Relaxed structures from a DFT study of randomly placed C vacancies in TiC (Fm-3m); 12.0 per 100 lattice sites, or 24% of the C sites

They can include metastable forms, forms that only their symmetry keeps from distorting, and reference structures, such as a clean host or a free molecule. Many lattices were held, and may come from another functional. Learned potentials proposed many of the starting structures, and made any amorphous part.

A periodic cell (79 C and 104 Ti atoms), relaxed in PBEsol with the lattice free:
183
Lattice="6.4428 -8.5889 6.4482 -10.7361 -6.4296 0.0144 4.3071 -6.4265 -10.7385" pbc="T T T"
C -4.246 -14.967 -8.579
C -4.279 -10.734 -8.604
Ti -2.208 -10.658 -8.601
Ti 2.232 -10.725 -8.588
C -2.121 -8.592 -8.595
C 2.13 -8.566 -8.614
Ti 4.311 -8.56 -8.604
C 4.295 -6.412 -8.6
Ti -4.346 -12.868 -8.487
Ti 0.056 -12.872 -8.51
Ti 0.01 -8.484 -8.528
Ti 2.148 -6.496 -8.517
C -0.03 -12.899 -6.469
C -6.475 -10.675 -6.461
C -2.125 -10.727 -6.453
Ti -2.135 -8.572 -6.517
Ti 2.16 -8.583 -6.517
Ti 4.281 -6.429 -6.511
Ti -2.118 -17.228 -6.446
C -0.005 -17.107 -6.426
Ti -4.386 -14.99 -6.423
Ti 0.097 -15.004 -6.434
C 2.132 -15.008 -6.424
C -4.268 -12.878 -6.438
Ti 2.168 -12.868 -6.435
C 4.307 -12.86 -6.433
Ti 6.447 -12.872 -6.444
Ti -2.126 -12.789 -6.36
Ti -4.275 -10.71 -6.418
Ti 0.003 -10.704 -6.351
C 2.14 -10.704 -6.432
Ti 4.282 -10.726 -6.439
C 6.476 -10.696 -6.426
C -4.291 -8.571 -6.437
C 0.004 -8.577 -6.449
C 4.3 -8.561 -6.411
Ti -0.003 -6.43 -6.432
C 2.171 -6.427 -6.424
Ti 2.15 -4.353 -6.396
Ti 0.005 -17.204 -4.364
Ti 8.603 -12.785 -4.364
Ti -6.439 -10.668 -4.378
Ti 6.481 -10.721 -4.386
Ti 0.008 -8.554 -4.385
Ti 0.055 -4.31 -4.367
Ti 0.027 -21.418 -4.257
Ti 2.161 -19.211 -4.283
Ti 4.24 -17.159 -4.292
C 2.138 -17.146 -4.268
C -4.286 -15.018 -4.257
Ti 2.249 -15.003 -4.279
C 4.321 -15.014 -4.279
Ti 6.381 -14.929 -4.287
Ti -4.211 -12.857 -4.289
C -2.114 -12.899 -4.259
C 2.117 -12.869 -4.264
Ti 4.311 -12.858 -4.299
Ti -0.014 -12.812 -4.343
Ti -2.135 -10.766 -4.276
Ti 2.127 -10.818 -4.283
C -4.309 -10.719 -4.275
C 0.008 -10.682 -4.279
C 4.306 -10.7 -4.266
Ti 4.378 -8.656 -4.296
C -6.445 -8.593 -4.291
Ti -4.369 -8.593 -4.29
Ti -2.109 -6.455 -4.292
C -4.277 -6.428 -4.29
C 0.005 -6.424 -4.273
Ti 2.067 -6.368 -4.276
C 2.146 -4.28 -4.293
C -0.012 -19.292 -4.246
C -2.11 -17.127 -4.217
Ti -2.195 -15.017 -4.215
C 6.49 -12.87 -4.249
Ti -4.278 -6.428 -2.254
Ti -2.104 -17.131 -2.154
C 2.114 -15.01 -2.153
C 6.485 -15.007 -2.175
Ti -4.222 -10.735 -2.175
Ti -0.021 -10.669 -2.18
Ti 4.217 -10.717 -2.228
Ti 0.001 -6.469 -2.17
C 2.177 -6.456 -2.181
C -2.135 -6.437 -2.153
Ti 2.16 -4.31 -2.158
Ti 0.092 -19.359 -2.143
Ti 2.226 -17.135 -2.132
Ti 0.07 -14.994 -2.077
Ti 4.31 -15.022 -2.144
Ti -4.359 -14.937 -2.122
C -4.302 -12.869 -2.149
Ti 2.236 -12.887 -2.133
Ti 6.387 -12.92 -2.125
Ti -2.196 -12.788 -2.136
C 4.313 -12.839 -2.121
C -2.141 -10.696 -2.146
C 2.137 -10.705 -2.141
C -8.603 -8.592 -2.141
C -4.291 -8.571 -2.121
Ti 2.243 -8.564 -2.063
C 4.3 -8.583 -2.15
Ti -6.441 -8.48 -2.116
Ti 4.297 -6.487 -2.06
C -6.442 -6.438 -2.111
Ti -2.222 -4.291 -2.071
Ti -2.221 -8.558 -2.041
Ti 0.005 -2.051 -2.047
C -0.037 -15.036 -0.056
Ti 2.04 -10.732 -0.077
Ti -4.314 -8.679 -0.055
Ti -6.437 -6.417 -0.063
Ti -4.313 -4.288 -0.055
Ti 0.09 -17.154 0.046
C -4.261 -15.094 -0.01
Ti 2.175 -15.023 0.016
C 4.301 -15.005 0.016
Ti -4.288 -12.853 0.011
C -2.121 -12.89 -0.023
Ti 4.311 -12.947 -0.046
C 2.19 -12.822 0.048
C 6.448 -12.798 0.011
C -4.31 -10.707 0.005
Ti -2.137 -10.723 0.018
C 0.017 -10.721 -0.005
Ti 6.47 -10.739 -0.027
Ti -8.581 -8.685 0.001
C -2.175 -8.56 0.014
C 2.161 -8.622 0.001
Ti 4.316 -8.523 0.033
Ti -2.043 -6.436 0.012
C -0.004 -6.438 -0.021
Ti 2.138 -6.419 -0.002
C 4.305 -6.447 -0.009
C -2.176 -4.286 0.005
C 2.152 -4.287 -0.023
Ti -2.064 -2.229 0.006
C -0.002 -2.144 -0.009
Ti -2.153 -14.946 0.083
Ti 0.003 -12.869 0.102
Ti -6.431 -10.748 0.112
Ti 0.016 -8.584 0.116
C -6.419 -8.534 0.056
C -6.401 -4.322 0.056
Ti 0.028 -4.31 0.103
C -2.162 -15.041 2.15
Ti -4.293 -14.944 2.142
C 4.299 -8.651 2.143
Ti -6.523 -8.622 2.1
C -2.21 -6.44 2.141
Ti -0.012 -15.032 2.155
Ti 2.068 -12.953 2.154
C -4.291 -12.879 2.16
Ti -2.146 -12.87 2.178
C 0.014 -12.863 2.154
Ti -4.279 -10.826 2.177
C -6.423 -10.689 2.171
C -2.147 -10.716 2.162
Ti -0.086 -10.737 2.19
Ti 4.295 -10.72 2.211
Ti -2.071 -8.572 2.16
C 0.014 -8.599 2.155
Ti 2.157 -8.493 2.152
C 2.152 -6.45 2.158
Ti 0.019 -6.427 2.189
Ti 4.295 -6.443 2.153
C -0.006 -4.292 2.152
Ti 2.144 -4.303 2.181
Ti -2.07 -17.191 2.257
Ti -2.149 -15.001 4.225
Ti 4.281 -8.599 4.211
C -4.292 -15.038 4.338
Ti -4.278 -12.903 4.319
C -2.15 -12.892 4.331
Ti -0.003 -12.863 4.316
C 2.172 -12.877 4.305
C 4.332 -10.771 4.263
Ti -2.147 -10.72 4.301
C 0.023 -10.728 4.311
Ti 2.156 -10.727 4.303
Ti 0.02 -8.594 4.309
C 2.174 -8.614 4.33
C 4.297 -6.44 4.318

A periodic cell (79 C and 104 Ti atoms), relaxed in PBEsol with the lattice free:
183
Lattice="-10.7425 0 -6.4439 -4.2858 8.5928 8.573 4.2919 8.6063 -8.5833" pbc="T T T"
C -6.405 8.607 -12.902
Ti -4.363 8.559 -12.889
C -0.046 8.616 -10.759
C -6.404 10.748 -10.754
Ti -4.318 6.367 -10.727
C -6.432 6.46 -10.734
Ti -2.102 8.547 -10.689
Ti -6.523 8.617 -10.746
Ti -4.325 10.792 -10.66
Ti -2.135 6.471 -8.662
Ti -0.017 8.627 -8.655
Ti -8.668 4.319 -8.605
C -4.289 6.438 -8.578
C -8.607 6.456 -8.591
Ti -6.449 6.546 -8.603
Ti -8.507 8.599 -8.578
C -6.434 8.594 -8.605
C -2.152 8.605 -8.578
C 2.147 8.606 -8.57
Ti -6.453 10.747 -8.596
C -8.609 10.759 -8.614
C -4.245 10.757 -8.609
C -6.443 12.919 -8.627
Ti -4.286 8.602 -8.489
Ti -2.14 10.666 -8.535
Ti -8.569 12.915 -8.508
Ti -8.6 2.254 -6.527
C -8.584 4.285 -6.456
C -4.297 4.285 -6.469
C -6.436 6.437 -6.453
Ti -8.59 6.457 -6.473
Ti -2.181 8.584 -6.49
Ti -8.587 10.732 -6.45
C -8.602 12.919 -6.464
Ti -8.521 14.977 -6.459
C -10.717 2.131 -6.423
C -6.482 2.119 -6.416
Ti -2.238 4.201 -6.437
Ti -6.455 4.281 -6.365
Ti -4.4 6.442 -6.428
Ti 0.05 6.471 -6.421
C 2.121 6.462 -6.444
C -8.605 8.606 -6.447
Ti -6.451 8.616 -6.447
C -4.249 8.599 -6.433
Ti 2.227 8.585 -6.45
C -6.435 10.749 -6.445
Ti -4.394 10.745 -6.443
Ti 0.064 10.732 -6.42
C 2.137 10.781 -6.422
Ti -6.431 12.887 -6.43
C -4.257 12.899 -6.44
Ti -2.234 12.978 -6.363
C -6.455 15.07 -6.428
Ti -10.684 6.418 -4.366
Ti -6.452 6.447 -4.381
Ti -8.501 8.593 -4.38
C -4.339 2.123 -4.279
Ti -10.816 2.161 -4.297
Ti -6.427 2.192 -4.336
C -10.785 4.349 -4.262
C -6.465 4.275 -4.287
Ti -4.299 4.317 -4.27
C -2.145 4.328 -4.305
C 2.145 4.304 -4.293
Ti -8.602 4.396 -4.297
Ti -2.145 6.366 -4.298
Ti 2.134 6.443 -4.282
C -8.62 6.489 -4.254
C -4.272 6.46 -4.289
C -0.07 6.504 -4.288
C -6.451 8.576 -4.275
Ti -4.374 8.582 -4.297
Ti 0.026 8.605 -4.26
C 2.127 8.608 -4.287
C -8.612 10.718 -4.283
C -4.246 10.736 -4.3
C -0.027 10.73 -4.312
Ti 2.137 10.656 -4.291
Ti -10.721 10.822 -4.308
Ti -6.457 10.76 -4.309
Ti -2.111 10.778 -4.317
Ti -4.296 12.787 -4.283
C -10.744 12.906 -4.309
Ti -8.595 12.901 -4.332
C -6.439 12.912 -4.304
C -2.141 12.89 -4.32
Ti -6.51 14.956 -4.302
C -8.577 15.098 -4.325
Ti -0.012 4.301 -4.217
Ti -0.07 12.86 -4.242
Ti -10.726 15.063 -4.22
Ti -0.003 2.132 -2.15
Ti -10.659 4.208 -2.161
C -8.562 4.269 -2.153
Ti -6.452 4.294 -2.233
C -0.006 4.316 -2.153
Ti -4.318 6.454 -2.168
C -12.824 8.542 -2.203
C -4.269 8.594 -2.161
Ti -4.349 10.737 -2.167
Ti -8.59 10.85 -2.235
Ti 0.09 10.82 -2.178
Ti -10.742 12.896 -2.224
Ti -6.429 12.897 -2.17
C -4.272 12.894 -2.158
C 0.005 12.885 -2.171
C -2.143 15.042 -2.152
C -6.442 15.089 -2.185
Ti 0.026 15.058 -2.235
Ti -4.215 2.155 -2.141
C -2.156 2.158 -2.142
Ti -2.144 4.199 -2.15
C -4.317 4.308 -2.129
Ti -8.556 6.364 -2.133
Ti 0.071 6.401 -2.136
Ti -2.206 8.605 -2.102
Ti -10.772 8.672 -2.115
Ti -6.37 8.692 -2.143
C -10.692 10.722 -2.137
C -6.453 10.737 -2.143
C -8.608 12.896 -2.129
Ti -2.147 13.023 -2.148
Ti -4.292 15.056 -2.102
Ti -4.226 4.315 -0.103
Ti -12.903 8.559 -0.099
Ti -4.287 12.891 -0.1
Ti -0.075 0.096 -0.006
Ti -2.166 2.139 0.006
Ti -8.665 4.295 -0.006
C -2.17 4.317 0.01
Ti -0.012 4.315 0.001
C -12.878 6.439 -0.034
C -8.562 6.447 -0.037
C -4.31 6.408 0.012
Ti -2.133 6.475 -0.025
C -0.015 6.467 -0.001
Ti -8.575 8.515 0.041
C -10.714 8.604 -0.037
C -6.47 8.589 -0.042
Ti -4.279 8.59 -0.031
C -2.129 8.601 -0.034
Ti -0.013 8.601 -0.027
C -12.864 10.744 0.002
Ti -10.818 10.664 -0.009
C -0.018 10.745 -0.036
Ti -6.343 10.751 -0.003
C -4.293 10.772 -0.004
Ti -0.011 12.804 -0.024
C -6.447 12.909 0.024
C -2.139 12.905 -0.012
Ti -8.501 12.985 0.004
C -4.297 15.055 0.024
Ti -2.238 15.062 0.008
C -4.353 2.186 0.054
Ti -10.746 6.441 0.055
Ti -6.425 6.531 0.056
Ti -2.151 10.748 0.079
Ti -2.1 4.243 2.077
Ti -8.59 6.44 2.067
C -6.429 6.419 2.136
Ti -4.352 6.533 2.118
Ti -10.648 8.596 2.065
C -8.603 8.587 2.14
Ti -6.449 8.613 2.137
C -4.281 8.602 2.133
Ti -2.214 8.669 2.124
C -2.142 10.745 2.125
C -6.451 10.764 2.121
Ti -2.064 12.927 2.135
Ti -8.607 10.736 2.217
Ti -4.297 10.67 2.152
C -4.248 6.407 4.248
Ti -6.35 6.462 4.286
Ti -2.19 6.474 4.313
C -6.444 8.59 4.278
Ti -4.294 8.607 4.283
Ti -8.476 8.657 4.288
Ti -6.399 10.741 4.279
C -4.284 10.754 4.269
Ti -2.152 10.78 4.267
Ti -6.419 8.579 6.432
C -4.265 8.576 6.455

A periodic cell (79 C and 104 Ti atoms), relaxed in PBEsol with the lattice free:
183
Lattice="-0.0035 -8.5852 8.5877 -4.2932 8.5925 8.5967 -12.8924 -2.1542 -2.1496" pbc="T T T"
C -8.56 -2.163 0.006
C -12.903 -2.148 -0.015
Ti -10.776 -2.138 -0.008
Ti -8.608 -0.103 0.012
C -6.452 -0.006 0.011
Ti -4.304 -0.031 0.009
Ti -12.905 -0.011 0.1
C -12.883 -4.315 2.146
C -8.561 -4.299 2.145
C -2.181 -2.145 2.146
C -12.912 0.01 2.137
C -8.556 0.01 2.14
Ti -2.04 -0.017 2.141
Ti -6.533 0.087 2.069
Ti -10.773 -4.207 2.151
Ti -12.892 -2.161 2.169
C -10.739 -2.155 2.15
Ti -8.675 -2.162 2.157
Ti -4.229 -2.242 2.158
Ti -10.741 0.001 2.152
C -6.443 2.124 2.151
Ti -8.614 2.182 2.234
Ti -6.423 2.175 4.206
C -12.903 -6.466 4.316
C -8.588 -6.466 4.274
Ti -12.893 -4.312 4.267
C -10.735 -4.304 4.291
Ti -8.687 -4.284 4.277
Ti -4.228 -4.293 4.288
C -2.149 -4.303 4.301
Ti -0.09 -4.28 4.289
C -12.892 -2.149 4.307
Ti -10.763 -2.125 4.298
C -8.551 -2.142 4.275
C -4.358 -2.124 4.263
Ti -2.142 -2.137 4.279
Ti -12.894 0.016 4.285
C -10.732 0.003 4.295
Ti -8.689 -0.007 4.301
C -2.166 0.001 4.287
Ti -2.151 2.048 4.289
Ti -15.053 2.128 4.31
Ti -10.748 2.14 4.291
C -4.323 2.133 4.298
C -12.912 2.153 4.304
C -8.556 2.152 4.301
Ti -12.904 4.185 4.303
C -15.026 4.288 4.294
Ti -4.297 4.303 4.307
Ti -10.773 -6.458 4.354
Ti -6.458 -2.151 4.366
Ti -4.231 -0.003 4.363
Ti -10.654 -8.616 6.439
C -8.594 -8.592 6.418
C -6.443 -6.464 6.43
Ti -12.816 -6.366 6.437
Ti -8.583 -6.412 6.359
Ti -4.295 -6.35 6.412
Ti -10.727 -4.274 6.377
Ti -2.147 -4.285 6.379
Ti -12.865 -2.16 6.353
Ti -8.603 -2.161 6.414
Ti -4.298 -2.166 6.354
C -6.434 -2.144 6.433
Ti -14.953 -0.081 6.447
Ti -10.742 -0.006 6.444
C -8.55 0.044 6.449
C -4.325 0.032 6.438
Ti -12.785 2.169 6.448
Ti -8.664 2.17 6.351
Ti -4.212 2.169 6.36
Ti -10.742 4.314 6.353
Ti -15.029 4.377 6.433
Ti -8.584 6.372 6.431
Ti -4.301 6.425 6.436
Ti -6.543 -8.568 6.508
C -2.156 -6.467 6.467
C -10.759 -6.438 6.452
C -12.917 -4.306 6.486
C -8.593 -4.311 6.454
Ti -6.458 -4.292 6.526
C -4.296 -4.29 6.458
C -15.029 -2.169 6.461
C -10.761 -2.163 6.478
C -2.171 -2.16 6.49
Ti -6.428 -0.082 6.531
C -12.912 0.001 6.469
Ti -2.151 -0.006 6.451
C -10.725 2.172 6.469
C -2.176 2.169 6.461
C -12.885 4.289 6.454
C -8.569 4.271 6.461
C -4.313 4.261 6.47
Ti -6.44 4.375 6.52
Ti -12.872 6.419 6.529
Ti -2.089 -2.061 8.531
Ti -8.583 -0.049 8.502
Ti -12.91 0.087 8.521
Ti -10.708 6.507 8.509
C -10.754 -8.578 8.574
C -2.158 -8.573 8.584
Ti -10.815 -6.55 8.569
Ti -6.349 -6.463 8.576
C -4.298 -6.458 8.594
Ti -2.253 -6.532 8.59
C -12.918 -6.446 8.568
Ti -12.916 -4.382 8.603
C -6.451 -4.29 8.585
Ti -4.364 -4.341 8.591
Ti -8.538 -4.224 8.586
Ti -15.126 -2.07 8.572
Ti -10.664 -2.061 8.607
C -8.597 -2.137 8.598
Ti -6.525 -2.128 8.603
C -15.02 -0.006 8.591
C -10.738 0.008 8.61
C -6.453 0.027 8.593
Ti -4.3 0.014 8.576
Ti -15.055 2.125 8.594
C -12.886 2.138 8.607
Ti -10.785 2.069 8.612
Ti -17.169 4.264 8.607
C -15.027 4.266 8.599
Ti -13.003 4.286 8.6
C -6.447 4.264 8.576
Ti -8.522 4.361 8.587
Ti -4.38 4.374 8.59
C -8.625 6.444 8.624
C -4.283 6.433 8.602
Ti -6.454 6.466 8.607
Ti -4.279 8.5 8.604
Ti -6.459 2.14 8.683
Ti -6.449 -4.291 10.641
Ti -12.805 -6.437 10.739
C -10.744 -6.418 10.7
C -2.15 -6.429 10.723
Ti -2.148 -4.37 10.731
C -12.92 -4.295 10.7
C -8.595 -4.286 10.721
C -4.255 -4.259 10.722
C -15.002 -2.151 10.732
Ti -12.877 -2.237 10.727
C -10.787 -2.1 10.745
Ti -15.086 -0.081 10.736
Ti -10.747 -0.003 10.674
Ti -6.357 0.003 10.653
C -4.287 -0.012 10.716
C -10.727 2.135 10.734
C -6.474 2.113 10.726
Ti -10.727 4.22 10.742
C -8.627 4.29 10.73
Ti -6.437 4.282 10.738
C -4.273 4.276 10.719
Ti -4.292 -6.341 10.763
Ti -10.744 -4.282 10.808
Ti -15.03 -4.224 10.844
Ti -8.591 -2.225 10.767
Ti -4.372 -2.167 10.838
C -6.434 -2.128 10.756
Ti -12.801 2.246 10.759
Ti -8.608 2.207 10.847
Ti -4.299 2.165 10.832
C -10.756 -4.268 12.881
Ti -8.649 -4.283 12.887
Ti -10.655 -2.159 12.88
C -4.285 -2.155 12.873
Ti -15.129 -2.125 12.906
C -8.596 -2.098 12.885
Ti -6.475 -2.131 12.898
C -15.006 0.005 12.862
Ti -8.578 0.005 12.911
Ti -4.216 -0.02 12.883
Ti -12.967 0.072 12.919
Ti -10.718 2.136 12.898
C -8.594 2.109 12.894
Ti -6.457 2.198 12.89
C -4.293 2.151 12.891
Ti -4.306 2.168 14.941
C -15.033 -2.15 15.025
C -10.741 -2.109 15.015
C -6.457 -2.131 15.023
Ti -6.347 0.003 15.117
C -4.299 0.018 15.05
